Relaxed point defects in HfAl4C4 (P-3m1)

Each is one defect in a periodic cell, named by the atoms that it adds and removes. Nearby atoms may have rearranged, and its site needn't be the most stable one. Unless it was free, the lattice is the bulk crystal's, which may come from another functional.

One interstitial Cu atom (Al56C56CuHf14), relaxed in r2SCAN with the lattice free:
127
Lattice="6.6625 5.7699 0 -4.9969 -14.4248 0 -13.325 -11.5398 -21.9628" pbc="T T T"
Hf -13.332 -21.154 -20.673
Hf -14.991 -18.281 -20.671
Hf -13.318 -15.381 -20.673
Hf -10 -15.381 -20.671
Hf -11.65 -12.498 -20.671
Hf -9.991 -9.625 -20.673
Hf -11.659 -18.272 -20.644
C -14.968 -22.106 -19.276
C -13.343 -19.241 -19.289
C -11.656 -16.328 -19.289
C -9.993 -13.463 -19.269
C -11.642 -10.591 -19.289
C -8.348 -10.566 -19.276
C -6.662 -7.718 -19.276
Al -13.412 -17.257 -18.411
Al -9.903 -17.26 -18.411
Al -11.653 -14.423 -18.368
Al -8.332 -14.421 -18.368
Al -9.994 -11.546 -18.368
Al -8.327 -8.655 -18.368
Al -6.664 -5.873 -18.411
Cu -11.659 -18.272 -17.125
C -11.662 -20.182 -16.41
C -10.002 -17.32 -16.41
C -8.367 -14.46 -16.416
C -11.669 -14.373 -16.416
C -9.943 -11.557 -16.416
C -6.649 -11.543 -16.41
C -8.327 -8.655 -16.418
Al -8.333 -16.368 -16.092
Al -9.993 -13.463 -16.087
Al -8.308 -10.573 -16.092
Al -6.676 -7.679 -16.092
Al -13.428 -19.29 -15.993
Al -11.655 -16.23 -15.993
Al -4.895 -4.87 -15.993
Al -8.327 -8.655 -14.256
Al -11.662 -20.189 -14.22
Al -9.996 -17.315 -14.22
Al -8.362 -14.456 -14.208
Al -9.949 -11.555 -14.208
Al -6.655 -11.54 -14.22
Al -5.005 -8.61 -14.208
C -8.332 -16.369 -13.901
C -9.993 -13.463 -13.88
C -6.681 -13.471 -13.9
C -8.307 -10.572 -13.901
C -4.994 -10.558 -13.9
C -6.677 -7.679 -13.901
C -4.98 -4.821 -13.9
Al -8.325 -16.361 -11.978
Al -6.67 -13.467 -11.974
Al -8.317 -10.57 -11.978
Al -4.995 -10.569 -11.974
Al -6.674 -7.689 -11.978
Al -3.33 -7.693 -11.963
Al -4.989 -4.814 -11.974
C -11.66 -20.193 -11.003
C -9.994 -17.312 -11.003
C -8.327 -14.429 -10.998
C -6.659 -11.54 -11.003
C -5 -8.654 -10.998
C -3.328 -5.768 -10.998
C -1.665 -2.885 -10.996
Al -6.666 -15.387 -9.984
Al -8.326 -12.497 -9.985
Al -4.996 -12.502 -9.989
Al -6.66 -9.613 -9.984
Al -3.327 -9.62 -9.985
Al -5.001 -6.733 -9.985
Al -3.328 -3.85 -9.984
C -6.662 -15.387 -8.077
C -4.996 -12.502 -8.08
C -6.662 -9.617 -8.077
C -3.33 -9.617 -8.078
C -4.997 -6.732 -8.078
C -1.665 -6.731 -8.078
C -3.33 -3.847 -8.077
Al -6.661 -11.54 -7.72
Al -3.331 -11.541 -7.72
Al -4.996 -8.655 -7.72
Al -1.665 -8.655 -7.72
Al -3.331 -5.77 -7.72
Al -1.665 -2.885 -7.719
Al 0.001 0 -7.72
Al -6.662 -15.386 -5.888
Al -4.996 -12.502 -5.889
Al -3.33 -9.617 -5.888
Al -1.665 -6.731 -5.888
Al -3.33 -3.847 -5.888
Al 0.001 -3.847 -5.888
Al 1.666 -0.962 -5.888
C -3.331 -11.54 -5.577
C -4.996 -8.655 -5.578
C -1.665 -8.655 -5.578
C -3.33 -5.77 -5.578
C 0.001 -5.77 -5.577
C -1.665 -2.885 -5.577
C 0.001 0 -5.577
Al -3.33 -11.539 -3.643
Al -1.664 -8.655 -3.643
Al -3.331 -5.77 -3.643
Al 0 -5.77 -3.643
Al -1.665 -2.885 -3.643
Al 1.666 -2.886 -3.643
Al 0.001 -0.001 -3.643
C -4.996 -12.502 -2.731
C -3.331 -9.618 -2.737
C 0.001 -9.616 -2.735
C -1.664 -6.732 -2.737
C 0.001 -3.847 -2.735
C 1.666 -0.961 -2.737
C 3.332 1.923 -2.735
Hf -1.667 -10.579 -1.363
Hf 0.003 -7.693 -1.362
Hf -1.663 -4.81 -1.363
Hf 1.666 -4.81 -1.362
Hf 0.001 -1.922 -1.363
Hf 3.332 -1.923 -1.365
Hf 1.665 0.963 -1.362
C -3.331 -11.538 -0.023
C -1.667 -8.655 -0.031
C -0.001 -5.771 -0.023
C 1.667 -2.883 -0.031
C 0.002 -0.001 -0.023
C 3.333 -0.002 -0.031
C 4.998 2.885 -0.029
